Relaxed crystal structures

Ba2YbReO6 (Fm-3m), relaxed in r2SCAN:
{"group": "Fm-3m", "cell": {"a": 8.345}, "sites": [["Ba", "8c", 0.25, 0.25, 0.25], ["Yb", "4a", 0, 0, 0], ["Re", "4b", 0.5, 0.5, 0.5], ["O", "24e", 0.2664, 0, 0]]}
